Relaxed surfaces of Zn2Mo3O8 (P63mc)

Miller indices refer to the conventional cell with roughly a = 5.8 Å, c = 9.9 Å. A slab's termination, or an adsorbate's site, needn't be the most stable one. Unless it was free, the lattice is the bulk crystal's, which may come from another functional.

A (11-20) slab (24 Mo, 64 O and 16 Zn atoms), relaxed in r2SCAN+U:
104
Lattice="9.9096 0 0 0 9.9998 0 0 0 26.3316" pbc="T T F"
O 7.49 4.242 7.217
O 2.535 5.758 7.217
O 0.753 2.672 7.283
O 5.708 7.328 7.283
Mo 1.866 3.989 7.735
Mo 6.821 6.011 7.735
O 3.251 3.174 8.74
O 8.206 6.825 8.74
Zn 9.895 1.57 8.769
Zn 4.94 8.43 8.769
O 5.642 0.239 8.919
O 0.631 4.958 8.881
O 5.586 5.042 8.881
O 0.687 9.761 8.919
O 7.996 1.86 8.958
Mo 7.111 3.664 9.014
Mo 2.156 6.336 9.014
O 3.042 8.14 8.958
Zn 4.353 1.633 9.072
Zn 9.308 8.367 9.072
O 5.804 2.611 10.113
O 0.849 7.389 10.113
O 3.075 0.769 10.233
Mo 2.018 4.162 10.159
Mo 6.973 5.838 10.159
O 8.029 9.231 10.233
O 8.343 4.322 10.258
O 3.388 5.678 10.258
Mo 6.904 0.775 10.387
O 0.855 2.474 10.379
O 5.81 7.526 10.379
Mo 1.949 9.225 10.387
O 5.502 0.077 11.717
Mo 1.947 1.38 11.724
O 8.038 1.764 11.668
Zn 4.979 3.427 11.739
O 0.897 4.828 11.725
O 5.851 5.172 11.725
Zn 0.024 6.573 11.739
O 3.084 8.236 11.668
Mo 6.902 8.619 11.724
O 0.548 9.923 11.717
O 3.056 3.239 11.759
Zn 9.271 3.32 11.752
Zn 4.316 6.68 11.752
O 8.011 6.761 11.759
Mo 6.951 0.799 12.944
Mo 1.996 9.201 12.944
O 3.143 0.757 13.146
O 0.824 2.499 13.065
O 5.779 7.501 13.065
O 8.098 9.242 13.146
O 8.098 4.242 13.186
O 3.143 5.757 13.186
O 5.779 2.501 13.266
O 0.824 7.499 13.266
Mo 1.996 4.201 13.388
Mo 6.951 5.799 13.388
O 5.851 0.172 14.606
Zn 0.024 1.573 14.593
Zn 4.316 1.68 14.58
O 8.011 1.761 14.573
Mo 6.902 3.62 14.607
O 0.548 4.923 14.615
O 5.502 5.077 14.615
Mo 1.947 6.38 14.607
O 3.056 8.238 14.573
Zn 9.271 8.319 14.58
Zn 4.979 8.427 14.593
O 0.897 9.828 14.606
O 3.084 3.236 14.664
O 8.038 6.763 14.664
Mo 1.949 4.225 15.944
Mo 6.904 5.775 15.944
O 5.81 2.526 15.953
O 0.855 7.474 15.953
O 3.388 0.678 16.073
O 8.029 4.231 16.099
O 3.075 5.769 16.099
O 8.343 9.322 16.073
Mo 6.973 0.838 16.172
O 0.849 2.389 16.218
O 5.804 7.611 16.218
Mo 2.018 9.162 16.172
Mo 2.156 1.336 17.317
Zn 9.308 3.367 17.26
Zn 4.353 6.633 17.26
Mo 7.111 8.663 17.317
O 3.042 3.14 17.373
O 0.687 4.761 17.413
O 5.642 5.239 17.413
O 7.996 6.86 17.373
O 5.586 0.042 17.451
O 0.631 9.957 17.451
O 8.206 1.825 17.592
Zn 4.94 3.43 17.562
Zn 9.895 6.57 17.562
O 3.251 8.174 17.592
Mo 6.821 1.011 18.597
Mo 1.866 8.989 18.597
O 5.708 2.328 19.049
O 0.753 7.672 19.049
O 2.535 0.758 19.115
O 7.49 9.242 19.115

A (10-10) slab (18 Mo, 48 O and 12 Zn atoms), relaxed in r2SCAN+U with the first 40 atoms held:
78
Lattice="5.7734 0 0 0 9.9096 0 0 0 29.698" pbc="T T F"
Mo 2.887 1.968 11.303
Zn 0 0.004 11.516
Zn 0 4.283 11.516
O 0 7.97 11.516
O 2.887 8.076 11.518
O 1.341 5.782 12.29
O 4.432 5.782 12.29
O 1.546 0.827 12.408
O 4.228 0.827 12.408
O 2.887 3.015 13.182
O 0 3.122 13.18
Zn 2.887 4.958 13.182
Zn 2.887 9.238 13.182
Mo 0 6.922 13.395
O 1.446 8.076 14.014
O 4.328 8.076 14.014
Mo 1.259 1.968 14.122
Mo 4.514 1.968 14.122
O 2.887 0.827 14.731
O 0 0.553 14.849
O 0 5.507 14.849
O 2.887 5.782 14.967
Mo 1.259 6.922 15.576
Mo 4.514 6.922 15.576
O 1.446 3.122 15.684
O 4.328 3.122 15.684
Mo 0 1.968 16.303
Zn 2.887 0.004 16.516
Zn 2.887 4.283 16.516
O 2.887 7.97 16.516
O 0 8.076 16.518
O 1.546 5.782 17.29
O 4.228 5.782 17.29
O 1.341 0.827 17.408
O 4.432 0.827 17.408
O 0 3.015 18.182
O 2.887 3.122 18.18
Zn 0 4.958 18.182
Zn 0 9.238 18.182
Mo 2.887 6.922 18.395
O 1.541 5.741 7.365
O 4.233 5.741 7.365
O 2.887 2.77 7.969
Zn 0 4.94 8.09
O 0 2.985 8.342
Mo 2.887 6.51 8.274
Zn 0 8.841 8.697
O 1.587 7.99 8.867
O 4.186 7.99 8.867
Mo 1.592 2.062 9.188
Mo 4.181 2.062 9.188
O 0 0.739 9.496
O 2.887 0.61 9.775
O 2.887 5.403 9.862
O 0 5.769 9.96
Mo 1.636 6.899 10.563
Mo 4.137 6.899 10.563
O 1.448 3.194 10.665
O 4.325 3.194 10.665
O 1.448 8.149 19.033
O 4.325 8.149 19.033
Mo 1.636 1.945 19.134
Mo 4.137 1.945 19.134
O 0 0.814 19.737
O 2.887 0.449 19.836
O 2.887 5.564 19.923
O 0 5.694 20.202
Mo 1.592 7.017 20.51
Mo 4.181 7.017 20.51
O 1.587 3.036 20.831
O 4.186 3.036 20.831
Zn 0 3.886 21.001
Mo 2.887 1.555 21.424
O 0 7.94 21.356
Zn 0 9.895 21.608
O 2.887 7.725 21.729
O 1.541 0.786 22.333
O 4.233 0.786 22.333

A (10-10) slab with H2O added as an adsorbate (2 H, 24 Mo, 65 O and 16 Zn atoms), relaxed in r2SCAN+U with the first 30 atoms held:
107
Lattice="5.7734 9.9096 0 -5.7734 9.9096 0 0 0 24.6981" pbc="T T F"
O -1.54 5.766 6.081
O 1.532 5.769 6.081
O -1.54 15.676 6.081
O 1.533 15.677 6.081
Zn -0.003 4.97 6.825
O -2.89 12.78 6.801
O 2.883 12.781 6.801
Zn -0.004 14.88 6.826
Mo -2.89 6.536 6.976
Mo 2.883 6.537 6.976
O -0.003 3.058 7.162
O -0.003 12.968 7.162
Zn -0.004 8.953 7.506
Zn -0.003 18.862 7.507
O -4.212 8.008 7.581
O -1.569 8.008 7.58
O 1.562 8.01 7.581
O 4.205 8.009 7.581
Mo -4.18 12.057 8.016
Mo -1.6 12.058 8.016
Mo 1.593 12.058 8.016
Mo 4.174 12.058 8.016
O -0.004 0.817 8.277
O -0.004 10.726 8.277
O -2.89 5.429 8.562
O 2.883 5.43 8.562
O -2.89 10.589 8.558
O 2.883 10.589 8.559
O -0.003 5.791 8.728
O -0.004 15.7 8.728
Mo -1.639 6.933 9.254
Mo 1.629 6.935 9.256
Mo -1.637 16.841 9.253
Mo 1.628 16.839 9.252
O -1.456 3.265 9.499
O 1.45 3.271 9.492
O -1.445 13.176 9.498
O 1.45 13.173 9.502
Mo -2.887 11.916 10.133
Mo 2.885 11.905 10.148
O -0.008 8.041 10.181
O -2.893 8.102 10.186
O 2.885 8.101 10.193
O -0.006 17.946 10.164
Zn -0.007 4.378 10.34
Zn -0.006 9.934 10.348
Zn 5.739 9.923 10.327
Zn 0.001 14.277 10.369
O -1.371 5.83 11.089
O 1.342 5.837 11.092
O -4.268 10.769 11.08
O -1.549 10.775 11.121
O 1.526 10.781 11.117
O 4.24 10.783 11.138
O -1.348 15.742 11.084
O 1.356 15.738 11.09
Zn -2.896 9.331 11.827
Zn 2.878 9.329 11.844
Zn 2.887 5.001 11.857
Zn 2.88 14.865 11.857
O 0.008 3.205 11.988
O -2.858 13.019 11.974
O 2.89 12.98 12.035
O 0.013 13.063 12.014
Mo -0.022 6.949 12.061
Mo 0.002 16.875 12.057
O -1.439 8.24 12.696
O 1.419 8.221 12.703
O 4.333 8.236 12.699
O -4.35 8.251 12.681
Mo -4.534 11.901 12.826
Mo -1.256 11.9 12.933
Mo 1.256 11.887 12.958
Mo 4.556 11.88 12.977
O 2.872 10.733 13.482
O -2.907 10.817 13.473
O -0.016 10.387 13.638
O 0.058 0.564 13.724
O -0.03 5.64 13.68
O 0.009 15.571 13.654
O 2.883 5.782 13.906
O -2.908 5.825 13.955
Mo -1.314 7.147 14.198
Mo 1.28 7.113 14.187
Mo -1.294 17.029 14.18
Mo 1.283 17.065 14.183
H 0.562 4.088 14.253
O 1.186 3.369 14.505
O -1.417 3.122 14.571
O 1.297 12.947 14.645
O -1.329 12.962 14.638
Zn -2.853 13.912 14.708
Zn 2.796 13.98 14.749
O 2.866 7.997 15.039
O -2.904 8.1 15.016
Mo -0.038 11.471 15.232
Zn 2.79 9.899 15.323
Mo -0.209 1.728 15.434
O -0.002 7.859 15.396
Zn -3.016 10.022 15.36
O -0.011 17.76 15.402
O 4.404 10.514 16.091
O -1.393 10.703 16.101
O 1.313 10.712 16.137
O -4.39 11.056 16.103
O -0.268 3.045 16.893
H 0.33 2.786 17.602

A (10-10) slab with NH3 added as an adsorbate (3 H, 24 Mo, 1 N, 64 O and 16 Zn atoms), relaxed in r2SCAN+U with the first 30 atoms held:
108
Lattice="5.7734 9.9096 0 -5.7734 9.9096 0 0 0 24.6981" pbc="T T F"
O -1.54 5.766 6.081
O 1.532 5.769 6.081
O -1.54 15.676 6.081
O 1.533 15.677 6.081
Zn -0.003 4.97 6.825
O -2.89 12.78 6.801
O 2.883 12.781 6.801
Zn -0.004 14.88 6.826
Mo -2.89 6.536 6.976
Mo 2.883 6.537 6.976
O -0.003 3.058 7.162
O -0.003 12.968 7.162
Zn -0.004 8.953 7.506
Zn -0.003 18.862 7.507
O -4.212 8.008 7.581
O -1.569 8.008 7.58
O 1.562 8.01 7.581
O 4.205 8.009 7.581
Mo -4.18 12.057 8.016
Mo -1.6 12.058 8.016
Mo 1.593 12.058 8.016
Mo 4.174 12.058 8.016
O -0.004 0.817 8.277
O -0.004 10.726 8.277
O -2.89 5.429 8.562
O 2.883 5.43 8.562
O -2.89 10.589 8.558
O 2.883 10.589 8.559
O -0.003 5.791 8.728
O -0.004 15.7 8.728
Mo 1.633 16.841 9.242
Mo -1.627 6.928 9.259
Mo 1.635 6.922 9.263
Mo -1.638 16.839 9.255
O -1.458 3.259 9.505
O 1.445 3.271 9.489
O -1.452 13.177 9.496
O 1.435 13.159 9.514
Mo -2.895 11.921 10.138
Mo 2.881 11.895 10.148
O -0.001 17.961 10.142
O -2.889 8.101 10.178
O 0.002 8.055 10.207
O 2.88 8.095 10.2
Zn 5.746 9.939 10.343
Zn -0.024 9.966 10.324
Zn 0.017 4.376 10.365
Zn -0.019 14.273 10.371
O -1.31 5.83 11.119
O 1.361 5.804 11.073
O -4.263 10.797 11.095
O -1.546 10.8 11.127
O 1.52 10.757 11.138
O 4.214 10.766 11.128
O -1.353 15.722 11.065
O 1.374 15.733 11.058
Zn -2.866 4.977 11.834
Zn -2.931 9.344 11.792
Zn 2.815 9.25 11.899
O -0.027 3.149 11.989
Zn 2.887 5.005 11.977
O -2.898 12.99 12.005
O 2.855 12.993 12.042
O -0.037 13.055 12.038
Mo 0.015 16.861 12.014
Mo 0.049 7.028 12.057
O 1.36 8.048 12.744
O -4.356 8.25 12.669
O -1.498 8.209 12.661
O 4.33 8.191 12.686
Mo -4.526 11.914 12.937
Mo 1.22 11.87 12.949
Mo 4.509 11.888 12.936
Mo -1.297 11.894 12.972
O -2.912 10.734 13.44
O 2.87 10.722 13.469
O 0.015 0.502 13.635
O -0.029 10.363 13.575
O 0.072 15.513 13.552
O 0.264 5.807 13.714
O 3.119 5.681 13.886
O -2.879 5.78 13.929
Mo -1.236 16.925 14.127
Mo 1.312 17.014 14.14
Mo -1.366 7.204 14.166
O 1.372 3.103 14.511
O -1.322 3.091 14.601
O 1.298 12.947 14.608
O -1.441 12.834 14.729
Zn 2.857 13.909 14.658
Mo 1.502 6.826 14.752
O -2.962 8.067 15.046
O 2.923 7.976 15.123
Mo 0.023 1.663 15.197
Mo -0.009 11.431 15.192
Zn -2.897 13.967 15.224
Zn -2.949 9.976 15.359
Zn 2.959 9.969 15.353
O 0.026 17.649 15.394
O -0.22 7.787 15.68
H -0.45 8.707 15.978
O -1.231 10.357 16.049
O 1.373 10.681 16.076
O 4.469 10.753 16.122
O -4.373 10.892 16.144
N 1.967 5.423 16.348
H 1.158 5.068 16.847
H 2.513 5.899 17.061

A (10-10) slab (24 Mo, 64 O and 16 Zn atoms), relaxed in r2SCAN+U with the first 30 atoms held:
104
Lattice="5.7734 9.9096 0 -5.7734 9.9096 0 0 0 24.6981" pbc="T T F"
O -1.54 5.766 6.081
O 1.532 5.769 6.081
O -1.54 15.676 6.081
O 1.533 15.677 6.081
Zn -0.003 4.97 6.825
O -2.89 12.78 6.801
O 2.883 12.781 6.801
Zn -0.004 14.88 6.826
Mo -2.89 6.536 6.976
Mo 2.883 6.537 6.976
O -0.003 3.058 7.162
O -0.003 12.968 7.162
Zn -0.004 8.953 7.506
Zn -0.003 18.862 7.507
O -4.212 8.008 7.581
O -1.569 8.008 7.58
O 1.562 8.01 7.581
O 4.205 8.009 7.581
Mo -4.18 12.057 8.016
Mo -1.6 12.058 8.016
Mo 1.593 12.058 8.016
Mo 4.174 12.058 8.016
O -0.004 0.817 8.277
O -0.004 10.726 8.277
O -2.89 5.429 8.562
O 2.883 5.43 8.562
O -2.89 10.589 8.558
O 2.883 10.589 8.559
O -0.003 5.791 8.728
O -0.004 15.7 8.728
Mo -1.636 6.93 9.252
Mo 1.629 6.931 9.252
Mo -1.636 16.84 9.252
Mo 1.629 16.84 9.252
O -1.454 3.264 9.5
O 1.446 3.264 9.5
O -1.454 13.174 9.5
O 1.446 13.173 9.5
Mo -2.89 11.906 10.141
Mo 2.883 11.906 10.141
O -0.004 8.041 10.168
O -2.89 8.098 10.189
O 2.883 8.098 10.189
O -0.004 17.951 10.168
Zn -0.004 0.023 10.341
Zn -0.003 9.933 10.341
Zn -0.004 4.364 10.363
Zn -0.004 14.274 10.363
O -1.357 5.822 11.082
O 1.35 5.822 11.082
O -4.243 10.777 11.114
O -1.537 10.777 11.115
O 1.53 10.777 11.115
O 4.236 10.777 11.114
O -1.357 15.732 11.082
O 1.35 15.732 11.082
Zn -2.891 9.319 11.832
Zn 2.883 9.319 11.833
Zn -2.89 4.978 11.855
Zn 2.883 4.978 11.855
O -0.004 3.143 12.006
O -2.89 12.996 12.028
O 2.883 12.996 12.028
O -0.004 13.053 12.006
Mo -0.004 6.952 12.055
Mo -0.003 16.861 12.055
O -4.34 8.219 12.695
O -1.44 8.219 12.695
O 1.433 8.219 12.695
O 4.333 8.219 12.695
Mo -4.523 11.886 12.944
Mo -1.258 11.886 12.944
Mo 1.251 11.886 12.944
Mo 4.516 11.886 12.944
O -2.89 10.746 13.468
O 2.883 10.746 13.469
O -0.004 0.475 13.635
O -0.004 5.635 13.638
O -0.003 10.385 13.635
O -0.003 15.545 13.639
O -2.89 5.773 13.92
O 2.883 5.773 13.92
Mo -1.294 7.104 14.179
Mo 1.287 7.104 14.179
Mo -1.294 17.014 14.18
Mo 1.287 17.014 14.18
O -1.324 3.056 14.615
O 1.319 3.055 14.614
O -1.324 12.965 14.614
O 1.318 12.965 14.614
Zn -2.89 13.909 14.69
Zn 2.884 13.909 14.69
O -2.89 8.015 15.034
O 2.883 8.015 15.034
Mo -0.003 1.583 15.22
Mo -0.003 11.493 15.221
O -0.003 7.827 15.394
Zn -2.889 9.927 15.372
Zn 2.883 9.927 15.372
O -0.003 17.738 15.395
O -4.426 10.724 16.115
O -1.354 10.726 16.116
O 1.347 10.724 16.115
O 4.419 10.724 16.115

A (10-10) slab (18 Mo, 48 O and 12 Zn atoms), relaxed in r2SCAN+rVV10:
78
Lattice="5.7613 0 0 0 9.8604 0 0 0 29.5483" pbc="T T F"
O 0 5.53 7.201
O 2.881 5.725 7.401
O 1.434 2.684 7.808
O 4.327 2.684 7.808
Zn 2.881 3.907 7.759
Mo 1.181 6.693 8.208
Mo 4.58 6.693 8.208
Mo 0 2.18 8.693
O 0 8.182 8.762
O 2.881 7.9 8.886
Zn 2.881 9.742 9.344
O 1.496 5.773 9.829
O 4.265 5.773 9.829
O 1.334 0.833 9.863
O 4.427 0.833 9.863
Zn 0 9.247 10.541
O 0 3 10.561
O 2.881 3.108 10.568
Zn 0 4.898 10.744
Mo 2.881 6.902 10.849
O 1.438 8.095 11.431
O 4.323 8.095 11.431
Mo 1.637 1.986 11.539
Mo 4.124 1.986 11.539
O 0 0.882 12.174
O 2.881 0.591 12.303
O 2.881 5.541 12.326
O 0 5.822 12.426
Mo 1.624 6.966 13.02
Mo 4.137 6.966 13.02
O 1.443 3.19 13.084
O 4.318 3.19 13.084
Mo 2.881 2.034 13.717
Zn 0 0.084 13.937
Zn 0 4.32 13.945
O 0 8.009 13.949
O 2.881 8.138 13.937
O 1.341 5.834 14.715
O 4.42 5.834 14.715
O 1.539 0.904 14.833
O 4.222 0.904 14.833
O 2.881 3.078 15.6
O 0 3.208 15.611
Zn 2.881 5.014 15.612
Zn 2.881 9.25 15.603
Mo 0 6.964 15.831
Mo 1.256 2.036 16.528
Mo 4.505 2.036 16.528
O 1.437 8.12 16.465
O 4.324 8.12 16.465
O 2.881 0.892 17.122
O 0 0.611 17.223
O 0 5.521 17.246
O 2.881 5.813 17.374
Mo 1.243 6.916 18.01
Mo 4.518 6.916 18.01
O 1.442 3.165 18.117
O 4.319 3.165 18.117
Mo 0 1.972 18.7
Zn 2.881 9.828 18.804
Zn 2.881 4.317 19.007
O 2.881 7.93 18.987
O 0 8.039 18.98
O 1.384 0.843 19.719
O 4.377 0.843 19.719
O 1.546 5.763 19.685
O 4.215 5.763 19.685
Zn 0 4.812 20.204
O 0 2.97 20.663
O 2.881 3.251 20.786
Mo 2.881 7.111 20.855
Mo 1.7 1.763 21.34
Mo 4.062 1.763 21.34
O 1.447 7.614 21.74
O 4.315 7.614 21.74
Zn 0 8.837 21.789
O 0 0.794 22.147
O 2.881 0.6 22.347

A (10-10) slab (18 Mo, 48 O and 12 Zn atoms), relaxed in r2SCAN+rVV10 with the first 40 atoms held:
78
Lattice="5.7613 0 0 0 9.8604 0 0 0 29.6648" pbc="T T F"
Mo 2.881 1.957 11.294
Zn 0 0.003 11.506
Zn 0 4.26 11.506
O 0 7.93 11.506
O 2.881 8.044 11.508
O 1.339 5.751 12.279
O 4.422 5.751 12.279
O 1.541 0.821 12.396
O 4.22 0.821 12.396
O 2.881 3 13.169
O 0 3.113 13.167
Zn 2.881 4.933 13.169
Zn 2.881 9.19 13.169
Mo 0 6.887 13.381
O 1.442 8.044 14
O 4.319 8.044 14
Mo 1.257 1.957 14.107
Mo 4.504 1.957 14.107
O 2.881 0.821 14.716
O 0 0.54 14.832
O 0 5.47 14.832
O 2.881 5.751 14.949
Mo 1.257 6.887 15.558
Mo 4.504 6.887 15.558
O 1.442 3.113 15.665
O 4.319 3.113 15.665
Mo 0 1.957 16.284
Zn 2.881 0.003 16.496
Zn 2.881 4.26 16.496
O 2.881 7.93 16.496
O 0 8.044 16.498
O 1.541 5.751 17.269
O 4.22 5.751 17.269
O 1.339 0.821 17.385
O 4.422 0.821 17.385
O 0 3 18.159
O 2.881 3.113 18.156
Zn 0 4.933 18.159
Zn 0 9.19 18.159
Mo 2.881 6.887 18.37
O 1.531 5.705 7.368
O 4.231 5.705 7.368
O 2.881 2.771 8.006
Zn 0 4.902 8.101
Mo 2.881 6.479 8.27
O 0 2.96 8.353
Zn 0 8.794 8.684
O 1.583 7.958 8.894
O 4.178 7.958 8.894
Mo 1.584 2.036 9.205
Mo 4.177 2.036 9.205
O 0 0.724 9.511
O 2.881 0.591 9.797
O 2.881 5.376 9.877
O 0 5.735 9.959
Mo 1.642 6.858 10.562
Mo 4.119 6.858 10.562
O 1.447 3.199 10.65
O 4.314 3.199 10.65
O 1.447 8.129 19.015
O 4.314 8.129 19.015
Mo 1.642 1.928 19.103
Mo 4.119 1.928 19.103
O 0 0.805 19.706
O 2.881 0.445 19.788
O 2.881 5.521 19.868
O 0 5.655 20.154
Mo 1.584 6.967 20.46
Mo 4.177 6.967 20.46
O 1.583 3.028 20.771
O 4.178 3.028 20.771
Zn 0 3.863 20.981
O 0 7.89 21.312
Mo 2.881 1.549 21.395
Zn 0 9.832 21.564
O 2.881 7.701 21.659
O 1.531 0.775 22.297
O 4.231 0.775 22.297

A (10-10) slab (30 Mo, 80 O and 20 Zn atoms), relaxed in r2SCAN+rVV10 with the first 50 atoms held:
130
Lattice="5.7613 0 0 0 9.8604 0 0 0 39.6437" pbc="T T F"
O 2.881 5.751 14.949
Mo 1.257 6.887 15.558
Mo 4.504 6.887 15.558
O 1.442 3.113 15.665
O 4.319 3.113 15.665
Mo 0 1.957 16.284
Zn 2.881 0.003 16.496
Zn 2.881 4.26 16.496
O 2.881 7.93 16.496
O 0 8.044 16.498
O 1.541 5.751 17.269
O 4.22 5.751 17.269
O 1.339 0.821 17.385
O 4.422 0.821 17.385
O 0 3 18.159
O 2.881 3.113 18.156
Zn 0 4.933 18.159
Zn 0 9.19 18.159
Mo 2.881 6.887 18.37
O 1.438 8.044 18.989
O 4.323 8.044 18.989
Mo 1.624 1.957 19.096
Mo 4.138 1.957 19.096
O 0 0.821 19.705
O 2.881 0.54 19.822
O 2.881 5.47 19.822
O 0 5.751 19.938
Mo 1.624 6.887 20.548
Mo 4.138 6.887 20.548
O 1.438 3.113 20.655
O 4.323 3.113 20.655
Mo 2.881 1.957 21.273
Zn 0 0.003 21.485
Zn 0 4.26 21.485
O 0 7.93 21.485
O 2.881 8.044 21.487
O 1.339 5.751 22.258
O 4.422 5.751 22.258
O 1.541 0.821 22.375
O 4.22 0.821 22.375
O 2.881 3 23.148
O 0 3.113 23.146
Zn 2.881 4.933 23.148
Zn 2.881 9.19 23.148
Mo 0 6.887 23.36
O 1.442 8.044 23.979
O 4.319 8.044 23.979
Mo 1.257 1.957 24.086
Mo 4.504 1.957 24.086
O 2.881 0.821 24.695
O 1.533 5.634 7.365
O 4.228 5.634 7.365
O 2.881 2.748 8.067
Zn 0 4.84 8.096
Mo 2.881 6.413 8.261
O 0 2.921 8.4
Zn 0 8.788 8.75
O 1.569 7.887 8.882
O 4.192 7.887 8.882
Mo 1.584 2.007 9.263
Mo 4.177 2.007 9.263
O 0 0.693 9.558
O 2.881 0.55 9.826
O 2.881 5.318 9.878
O 0 5.683 9.967
Mo 1.642 6.808 10.545
Mo 4.119 6.808 10.545
O 1.444 3.158 10.711
O 4.317 3.158 10.711
Mo 2.881 1.897 11.352
O 2.881 8.014 11.449
Zn 0 4.318 11.538
O 0 7.907 11.457
Zn 0 9.787 11.607
O 1.336 5.722 12.329
O 4.426 5.722 12.329
O 1.525 0.789 12.397
O 4.236 0.789 12.397
Zn 2.881 9.111 13.13
O 2.881 2.973 13.193
O 0 3.082 13.163
Zn 2.881 4.915 13.181
Mo 0 6.862 13.38
O 1.433 8.047 14.001
O 4.328 8.047 14.001
Mo 1.258 1.944 14.125
Mo 4.503 1.944 14.125
O 2.881 0.802 14.705
O 0 5.471 14.843
O 0 0.538 14.85
O 0 0.541 24.801
O 0 5.468 24.793
O 2.881 5.733 24.939
Mo 1.258 6.874 25.518
Mo 4.503 6.874 25.518
O 1.433 3.117 25.642
O 4.328 3.117 25.642
Mo 0 1.932 26.264
Zn 2.881 4.181 26.513
O 2.881 7.903 26.451
O 0 8.013 26.48
Zn 2.881 9.845 26.463
O 1.525 5.72 27.247
O 4.236 5.72 27.247
O 1.336 0.792 27.315
O 4.426 0.792 27.315
Zn 0 4.857 28.037
Zn 0 9.248 28.105
O 0 2.977 28.187
O 2.881 3.084 28.194
Mo 2.881 6.827 28.292
O 1.444 8.088 28.932
O 4.317 8.088 28.932
Mo 1.642 1.878 29.099
Mo 4.119 1.878 29.099
O 0 0.753 29.677
O 2.881 0.388 29.766
O 2.881 5.48 29.818
O 0 5.623 30.085
Mo 1.584 6.937 30.38
Mo 4.177 6.937 30.38
O 1.569 2.957 30.762
O 4.192 2.957 30.762
Zn 0 3.858 30.893
O 0 7.851 31.244
Mo 2.881 1.483 31.383
Zn 0 9.77 31.548
O 2.881 7.678 31.577
O 1.533 0.703 32.279
O 4.228 0.703 32.279
